Relaxed crystal structures

NaTi2O4 (P1), relaxed in r2SCAN+U:
{"group": "P1", "cell": {"a": 5.213, "b": 5.831, "c": 6.025, "alpha": 89.87, "beta": 89.88, "gamma": 73.6}, "sites": [["Na", "1a", 0, 0, 0], ["Na", "1a", 0.4941, 0.9966, 0.3405], ["Ti", "1a", 0.486, 0.4877, 0.042], ["Ti", "1a", 0.4946, 0.4977, 0.5389], ["Ti", "1a", 0.986, 0.5074, 0.7811], ["Ti", "1a", 0.9947, 0.4974, 0.2829], ["O", "1a", 0.2125, 0.3273, 0.5338], ["O", "1a", 0.2238, 0.3066, 0.0298], ["O", "1a", 0.2597, 0.6737, 0.7972], ["O", "1a", 0.2798, 0.6914, 0.2692], ["O", "1a", 0.7102, 0.305, 0.2709], ["O", "1a", 0.728, 0.3225, 0.7961], ["O", "1a", 0.7679, 0.6767, 0.5431], ["O", "1a", 0.7761, 0.6811, 0.0373]]}

Li2Ti3O6 (Cmc21), relaxed in r2SCAN+U:
{"group": "Cmc2_1", "cell": {"a": 8.808, "b": 5.199, "c": 9.983}, "sites": [["Li", "8b", 0.3388, 0.2568, 0.232], ["Ti", "4a", 0, 0.6309, 0.9731], ["Ti", "8b", 0.3409, 0.6333, -0.0013], ["O", "4a", 0, 0.9424, 0.1009], ["O", "8b", 0.3319, -0.0379, 0.0981], ["O", "4a", 0, 0.2828, 0.8782], ["O", "8b", 0.3248, 0.3129, 0.8869]]}

NaTi2O4 (Pmmn), relaxed in r2SCAN+U:
{"group": "Pmmn", "origin": 2, "cell": {"a": 11.239, "b": 6.014, "c": 5.204}, "sites": [["Na", "2a", 0.25, 0.25, 1.0084], ["Na", "2b", 0.25, 0.75, 0.6512], ["Ti", "4d", 0, 0, 0.5], ["Ti", "4f", 0.9907, 0.25, -0.0025], ["O", "4f", 0.0862, 0.25, 0.3306], ["O", "4f", 0.9081, 0.25, 0.6534], ["O", "8g", 0.0919, 0.0041, 0.8196]]}

NaTi2O4 (P1), relaxed in r2SCAN:
{"group": "P1", "cell": {"a": 5.14, "b": 5.867, "c": 5.94, "alpha": 88.23, "beta": 90.02, "gamma": 74.12}, "sites": [["Na", "1a", 0, 0, 0], ["Na", "1a", 0.4918, 1.0035, 0.3544], ["Ti", "1a", 0.5098, 0.5094, 0.0566], ["Ti", "1a", 0.4772, 0.4992, 0.5611], ["Ti", "1a", 0.995, 0.5085, 0.798], ["Ti", "1a", 0.9878, 0.4976, 0.3002], ["O", "1a", 0.2197, 0.3134, 0.5582], ["O", "1a", 0.2059, 0.3216, 0.0612], ["O", "1a", 0.2723, 0.6878, 0.802], ["O", "1a", 0.2768, 0.6878, 0.2978], ["O", "1a", 0.7104, 0.3119, 0.3089], ["O", "1a", 0.7101, 0.3249, 0.8121], ["O", "1a", 0.7728, 0.6765, 0.5461], ["O", "1a", 0.7677, 0.7024, 0.0529]]}

NaTi2O4 (P21/m), relaxed in r2SCAN+U:
{"group": "P2_1/m", "cell": {"a": 5.189, "b": 5.953, "c": 5.873, "beta": 105.78}, "sites": [["Na", "2e", 0.2051, 0.25, 0.4975], ["Ti", "2b", 0.5, 0, 0], ["Ti", "2e", 0.9754, 0.25, 0.9689], ["O", "2e", 0.3783, 0.25, 0.1635], ["O", "2e", 0.6093, 0.25, 0.8014], ["O", "4f", 0.9052, 0.0039, 0.1866]]}
